Relaxed structures: Fm-3m CaS(100) on I-42d CuInSe2(110)

6 cells of CaS(100) on 2 of CuInSe2(110), with [011] along [1-10]; the film is strained by +1.8% and −3.7% in the plane and +0.5% along its normal. The learned potential PET-MAD placed the film on the substrate, for up to three pairs of terminations. DFT then relaxed up to 6 Å on each side of the interface, with the rest of the substrate held and the rest of the film rigid, and the same atoms of each slab alone.

The interface (42 Ca, 22 Cu, 22 In, 42 S and 44 Se atoms), relaxed in r2SCAN+rVV10:
172
Lattice="4.7131 6.689 0 -9.4933 6.689 0 0 0 53.76" pbc="T T F"
Se -6.941 7.616 6.626
Se 0.162 7.616 6.626
Se -2.388 4.078 6.793
Se -4.778 10.767 6.793
In -9.012 6.515 7.497
In -1.908 6.515 7.497
Cu -6.826 9.763 7.514
Cu 0.277 9.763 7.514
Cu -6.184 6.815 8.735
Cu 0.919 6.815 8.735
Se -5.91 4.343 8.838
Se 1.193 4.343 8.838
In -1.187 3.265 8.94
In -3.577 9.954 8.94
Se -3.761 7.378 9.07
Se 3.342 7.378 9.07
Se -7.209 7.451 10.839
Se -0.106 7.451 10.839
Cu -2.399 6.683 10.945
Cu 4.705 6.683 10.945
In -4.744 3.377 10.962
In 2.359 3.377 10.962
Se -2.302 4.273 11.096
Se -4.692 10.962 11.096
Se -1.115 0.937 12.887
Se -3.506 7.626 12.887
Cu -1.195 3.345 13.01
In -5.942 6.689 13.01
In 1.161 6.689 13.01
Cu -3.585 10.034 13.01
Se 1.099 4.08 13.134
Se -1.291 10.769 13.134
Se -2.453 4.08 14.932
Se -4.843 10.769 14.932
In 0 0 15.056
Cu -4.747 3.344 15.056
Cu 2.357 3.344 15.056
In -2.39 6.689 15.056
Se -7.057 7.626 15.179
Se 0.046 7.626 15.179
Se -5.862 4.282 16.978
Se 1.241 4.282 16.978
In -1.195 3.345 17.102
Cu -5.942 6.689 17.102
Cu 1.161 6.689 17.102
In -3.585 10.034 17.102
Se -3.648 7.424 17.225
Se 3.455 7.424 17.225
Se -7.199 7.424 19.024
Se -0.096 7.424 19.024
Cu 0 0 19.147
In -4.747 3.344 19.147
In 2.357 3.344 19.147
Cu -2.39 6.689 19.147
Se -2.31 4.282 19.271
Se -4.701 10.971 19.271
Se -1.115 0.937 21.069
Se -3.506 7.626 21.069
Cu -1.195 3.345 21.193
In -5.942 6.689 21.193
In 1.161 6.689 21.193
Cu -3.585 10.034 21.193
Se 1.099 4.08 21.316
Se -1.291 10.769 21.316
Se -2.567 4.154 23.01
Se -4.805 10.719 23.118
Cu -7.079 9.949 23.17
In -4.718 13.329 23.189
In -2.468 6.747 23.332
Se -0.051 7.732 23.258
Cu -4.861 3.465 23.376
Se -6.995 7.567 23.404
In -1.138 3.313 24.982
Se 1.246 4.293 24.998
Cu 1.091 6.659 25.017
Se 3.358 7.438 25.217
In -3.595 10.005 25.32
Se -5.891 4.341 25.378
Cu -5.905 6.777 25.444
Se -3.592 7.422 25.659
Cu -9.266 6.662 26.742
Se -2.22 4.257 27.123
Se 0.092 7.227 27.083
In 0.219 9.736 27.218
In 2.172 3.427 27.267
Se -7.217 7.545 27.316
Se -4.877 11.092 27.316
Cu -2.173 6.65 27.633
S 1.114 4.218 29.593
S -4.594 3.246 29.85
Ca -1.717 3.699 29.92
Ca 0.637 7.063 29.886
S -1.341 0.945 30.024
Ca -4.987 6.082 30.01
S -2.216 6.556 29.965
Ca -8.062 8.068 30.065
Ca -2.67 9.33 30.064
Ca -5.61 11.568 30.116
S -5.335 8.784 30.212
S -2.91 12.05 30.229
Ca -1.346 0.949 32.835
Ca -4.508 3.177 32.845
S -1.732 3.746 32.791
Ca -2.157 6.524 32.831
S 0.602 7.06 32.788
Ca 1.028 4.28 32.878
Ca -7.658 5.402 32.926
S -4.889 5.942 32.878
S -8.089 8.213 32.902
Ca -5.313 8.744 32.914
S -2.526 9.293 32.892
S -5.742 11.544 32.914
S -1.339 0.943 35.713
S -4.503 3.173 35.713
Ca -1.743 3.73 35.713
S 1.018 4.288 35.713
S -7.668 5.403 35.713
Ca -4.907 5.96 35.713
S -2.147 6.517 35.713
Ca 0.614 7.075 35.713
Ca -8.072 8.19 35.713
S -5.311 8.747 35.713
Ca -2.551 9.305 35.713
Ca -5.715 11.534 35.713
Ca -1.339 0.943 38.57
Ca -4.503 3.173 38.57
S -1.743 3.73 38.57
Ca 1.018 4.288 38.57
Ca -7.668 5.403 38.57
S -4.907 5.96 38.57
Ca -2.147 6.517 38.57
S 0.614 7.075 38.57
S -8.072 8.19 38.57
Ca -5.311 8.747 38.57
S -2.551 9.305 38.57
S -5.715 11.534 38.57
S -1.339 0.943 41.426
S -4.503 3.173 41.426
Ca -1.743 3.73 41.426
S 1.018 4.288 41.426
S -7.668 5.403 41.426
Ca -4.907 5.96 41.426
S -2.147 6.517 41.426
Ca 0.614 7.075 41.426
Ca -8.072 8.19 41.426
S -5.311 8.747 41.426
Ca -2.551 9.305 41.426
Ca -5.715 11.534 41.426
Ca -1.338 0.944 44.29
Ca -4.503 3.173 44.29
S -1.743 3.731 44.254
Ca 1.018 4.288 44.29
Ca -7.667 5.403 44.29
S -4.908 5.961 44.254
Ca -2.146 6.518 44.29
S 0.613 7.076 44.254
S -8.072 8.191 44.254
Ca -5.311 8.748 44.29
S -2.551 9.306 44.254
S -5.716 11.535 44.254
S -1.338 0.944 47.138
S -4.502 3.174 47.138
Ca -1.742 3.73 47.055
S 1.019 4.289 47.138
S -7.667 5.403 47.138
Ca -4.906 5.96 47.055
S -2.146 6.518 47.138
Ca 0.615 7.075 47.055
Ca -8.07 8.189 47.055
S -5.31 8.748 47.138
Ca -2.55 9.304 47.055
Ca -5.714 11.534 47.055

The strained slab of Fm-3m CaS(100) alone (42 Ca and 42 S atoms), relaxed in r2SCAN+rVV10:
84
Lattice="4.7131 6.689 0 -9.4933 6.689 0 0 0 30.24" pbc="T T F"
S -1.337 0.942 6.549
S -4.502 3.172 6.549
S 1.019 4.286 6.549
S -7.666 5.401 6.549
S -2.145 6.516 6.549
S -5.31 8.746 6.549
Ca -1.741 3.729 6.644
Ca -4.906 5.958 6.644
Ca 0.616 7.073 6.644
Ca -8.07 8.188 6.644
Ca -2.549 9.303 6.644
Ca -5.713 11.533 6.644
Ca -1.337 0.942 9.407
Ca -4.502 3.171 9.407
S -1.741 3.729 9.429
Ca 1.019 4.286 9.407
Ca -7.666 5.401 9.407
S -4.906 5.958 9.429
Ca -2.145 6.516 9.407
S 0.615 7.073 9.429
S -8.07 8.188 9.429
Ca -5.31 8.746 9.407
S -2.549 9.303 9.429
S -5.714 11.533 9.429
S -1.337 0.942 12.264
S -4.501 3.171 12.264
Ca -1.741 3.729 12.264
S 1.02 4.286 12.264
S -7.666 5.401 12.264
Ca -4.905 5.958 12.264
S -2.145 6.516 12.264
Ca 0.616 7.073 12.264
Ca -8.07 8.188 12.264
S -5.309 8.745 12.264
Ca -2.549 9.303 12.264
Ca -5.713 11.532 12.264
Ca -1.337 0.942 15.121
Ca -4.501 3.171 15.121
S -1.741 3.729 15.121
Ca 1.02 4.286 15.121
Ca -7.666 5.401 15.121
S -4.905 5.958 15.121
Ca -2.145 6.516 15.121
S 0.616 7.073 15.121
S -8.07 8.188 15.121
Ca -5.309 8.745 15.121
S -2.549 9.303 15.121
S -5.713 11.532 15.121
S -1.337 0.942 17.977
S -4.501 3.171 17.977
Ca -1.741 3.729 17.977
S 1.02 4.286 17.977
S -7.666 5.401 17.977
Ca -4.905 5.958 17.977
S -2.145 6.516 17.977
Ca 0.616 7.073 17.977
Ca -8.07 8.188 17.977
S -5.309 8.745 17.977
Ca -2.549 9.303 17.977
Ca -5.713 11.532 17.977
Ca -1.336 0.942 20.841
Ca -4.501 3.172 20.841
S -1.741 3.729 20.805
Ca 1.02 4.287 20.841
Ca -7.665 5.401 20.841
S -4.906 5.959 20.805
Ca -2.144 6.516 20.841
S 0.615 7.074 20.805
S -8.07 8.189 20.805
Ca -5.309 8.746 20.841
S -2.549 9.304 20.805
S -5.714 11.533 20.805
Ca -1.74 3.728 23.606
Ca -4.904 5.958 23.606
Ca 0.617 7.073 23.606
Ca -8.068 8.188 23.606
Ca -2.547 9.303 23.606
Ca -5.712 11.532 23.606
S -1.336 0.942 23.689
S -4.5 3.172 23.689
S 1.021 4.287 23.689
S -7.665 5.402 23.689
S -2.144 6.516 23.689
S -5.308 8.746 23.689
